Relaxed surfaces of ScF2Cl (Cmmm)

Miller indices refer to the conventional cell with roughly a = 12.0 Å, b = 6.7 Å, c = 4.0 Å. A slab's termination, or an adsorbate's site, needn't be the most stable one. Unless it was free, the lattice is the bulk crystal's, which may come from another functional.

A (100) slab (6 Cl, 12 F and 6 Sc atoms), relaxed in r2SCAN+rVV10:
24
Lattice="3.9927 0 0 0 6.4597 0 0 0 33.4815" pbc="T T F"
Cl 0 0.056 7.242
Sc 0 0.083 9.502
F 1.996 0.088 9.876
F 0 1.885 10.369
F 0 4.764 10.417
F 1.996 3.302 11.714
Sc 0 3.302 11.768
Cl 0 1.626 13.616
Cl 0 4.905 13.675
Sc 0 3.232 15.53
F 1.996 3.225 15.675
F 0 1.615 16.741
F 0 4.845 16.741
F 1.996 0.005 17.806
Sc 0 6.458 17.952
Cl 0 4.785 19.807
Cl 0 1.604 19.866
Sc 0 6.387 21.714
F 1.996 6.388 21.767
F 0 1.345 23.112
F 0 4.925 23.064
F 1.996 3.142 23.606
Sc 0 3.147 23.98
Cl 0 3.174 26.24

A (110) slab (12 Cl, 24 F and 12 Sc atoms), relaxed in r2SCAN+rVV10:
48
Lattice="6.9854 0 0 0 7.9855 0 0 0 32.0832" pbc="T T F"
F 2.36 0 7.488
Cl 6.216 0 8.71
Cl 6.147 3.993 8.904
Sc 1.732 0 9.196
F 1.74 2.107 9.253
F 1.74 5.879 9.253
Sc 1.484 3.993 9.726
F 3.479 0 10.254
F 3.339 3.993 10.485
Sc 5.322 0 11.048
F 5.15 2.003 11.208
Sc 5.178 3.993 11.248
F 5.15 5.982 11.208
Cl 0.732 0 11.621
Cl 0.618 3.993 11.94
F 4.99 0 13.079
F 4.872 3.993 13.215
Cl 2.249 0 14.528
Cl 2.209 3.993 14.699
Sc 4.696 0 15.056
F 4.807 2.004 15.077
F 4.807 5.981 15.077
Sc 4.637 3.993 15.242
F 6.509 0 15.954
F 6.45 3.993 16.13
Sc 1.336 0 16.841
F 1.166 1.988 17.006
Sc 1.277 3.993 17.027
F 1.166 5.997 17.006
Cl 3.764 0 17.385
Cl 3.724 3.993 17.555
F 1.101 0 18.868
F 0.983 3.993 19.004
Cl 5.356 0 20.144
Cl 5.242 3.993 20.462
Sc 0.796 0 20.835
F 0.824 1.99 20.875
F 0.824 5.996 20.875
Sc 0.652 3.993 21.035
F 2.635 0 21.599
F 2.494 3.993 21.829
Sc 4.489 0 22.357
F 4.233 1.886 22.83
F 4.233 6.099 22.83
Sc 4.241 3.993 22.887
Cl 6.812 0 23.179
Cl 6.743 3.993 23.373
F 3.614 3.993 24.595

A (310) slab (12 Cl, 24 F and 12 Sc atoms), relaxed in r2SCAN+rVV10 with the first 18 atoms held:
48
Lattice="7.9855 0 0 0 11.5001 0 0 0 25.3375" pbc="T T F"
F 0 5.75 10.929
F 3.993 5.75 10.929
Cl 0 1.365 11.801
Cl 3.993 1.365 11.801
Sc 0 10.48 12.524
Sc 3.993 10.48 12.524
F 1.996 10.406 12.641
F 5.989 10.406 12.641
F 1.996 6.537 12.696
F 5.989 6.537 12.696
F 0 8.471 12.669
F 3.993 8.471 12.669
Sc 0 6.462 12.813
Sc 3.993 6.462 12.813
Cl 0 4.078 13.536
Cl 3.993 4.078 13.536
F 0 11.193 14.408
F 3.993 11.193 14.408
F 0 0.211 7.324
Cl 0 5.985 7.399
Cl 3.993 6.109 7.434
F 3.993 2.742 8.82
F 0 2.72 8.861
Sc 0 0.71 9.067
F 2.066 0.801 9.121
F 5.919 0.801 9.121
Sc 0 4.664 9.24
Sc 3.993 4.727 9.227
Sc 3.993 0.866 9.463
F 2.007 4.467 9.551
F 5.979 4.467 9.551
Cl 3.993 9.981 10.039
Cl 0 9.923 10.077
Cl 0 6.962 15.298
Cl 3.993 7.02 15.261
F 1.986 0.976 15.786
F 6 0.976 15.786
Sc 0 4.577 15.874
Sc 0 0.715 16.11
Sc 3.993 0.779 16.098
F 1.926 4.641 16.216
F 6.059 4.641 16.216
Sc 3.993 4.733 16.27
F 0 2.701 16.518
F 3.993 2.723 16.476
Cl 0 10.834 17.903
Cl 3.993 10.958 17.938
F 3.993 5.232 18.014

A (100) slab (8 Cl, 16 F and 8 Sc atoms), relaxed in r2SCAN+rVV10 with the first 10 atoms held:
32
Lattice="3.9927 0 0 0 6.4597 0 0 0 39.6754" pbc="T T F"
F 0 1.615 16.741
F 0 4.845 16.741
F 1.996 0 17.806
Sc 0 0 17.944
Cl 0 1.62 19.838
Cl 0 4.84 19.838
Sc 0 0 21.731
F 1.996 0 21.869
F 0 1.615 22.935
F 0 4.845 22.935
Cl 0 0.056 7.242
Sc 0 0.083 9.502
F 1.996 0.088 9.876
F 0 1.885 10.369
F 0 4.764 10.417
F 1.996 3.302 11.714
Sc 0 3.302 11.768
Cl 0 1.626 13.616
Cl 0 4.905 13.675
Sc 0 3.232 15.53
F 1.996 3.225 15.675
F 1.996 3.234 24
Sc 0 3.228 24.146
Cl 0 1.555 26.001
Cl 0 4.834 26.06
Sc 0 3.157 27.908
F 1.996 3.158 27.961
F 0 1.696 29.258
F 0 4.575 29.306
F 1.996 6.372 29.8
Sc 0 6.377 30.174
Cl 0 6.404 32.434

A (110) slab (16 Cl, 32 F and 16 Sc atoms), relaxed in r2SCAN+rVV10 with the first 26 atoms held:
64
Lattice="6.9854 0 0 0 7.9855 0 0 0 37.8109" pbc="T T F"
F 4.788 1.996 15.102
F 4.788 5.989 15.102
Sc 4.666 0 15.166
Sc 4.666 3.993 15.166
F 6.479 0 16.042
F 6.479 3.993 16.042
Sc 1.308 0 16.917
Sc 1.308 3.993 16.917
F 1.185 1.996 16.981
F 1.185 5.989 16.981
Cl 3.736 0 17.478
Cl 3.736 3.993 17.478
F 0.988 0 18.905
F 0.988 3.993 18.905
Cl 5.225 0 20.333
Cl 5.225 3.993 20.333
F 0.79 1.996 20.83
F 0.79 5.989 20.83
Sc 0.667 0 20.894
Sc 0.667 3.993 20.894
F 2.481 0 21.769
F 2.481 3.993 21.769
Sc 4.295 0 22.645
Sc 4.295 3.993 22.645
F 4.172 1.996 22.709
F 4.172 5.989 22.709
F 2.351 0 7.537
Cl 6.201 0 8.783
Cl 6.151 3.993 8.861
Sc 1.721 0 9.245
F 1.73 2.099 9.268
F 1.73 5.887 9.268
Sc 1.487 3.993 9.696
F 3.462 0 10.32
F 3.351 3.993 10.427
Sc 5.302 0 11.134
F 5.14 2.007 11.224
Sc 5.186 3.993 11.192
F 5.14 5.978 11.224
Cl 0.72 0 11.679
Cl 0.62 3.993 11.901
F 4.973 0 13.161
F 4.902 3.993 13.168
Cl 2.231 0 14.6
Cl 2.235 3.993 14.609
Cl 6.725 0 23.202
Cl 6.73 3.993 23.211
F 4.058 0 24.643
F 3.987 3.993 24.65
Cl 1.355 0 25.91
Cl 1.255 3.993 26.132
Sc 3.775 0 26.619
F 3.82 1.985 26.587
F 3.82 6 26.587
Sc 3.658 3.993 26.677
F 5.609 0 27.384
F 5.499 3.993 27.491
Sc 0.488 0 28.115
F 0.245 1.894 28.543
F 0.245 6.091 28.543
Sc 0.254 3.993 28.566
Cl 2.809 0 28.95
Cl 2.759 3.993 29.028
F 6.609 3.993 30.274
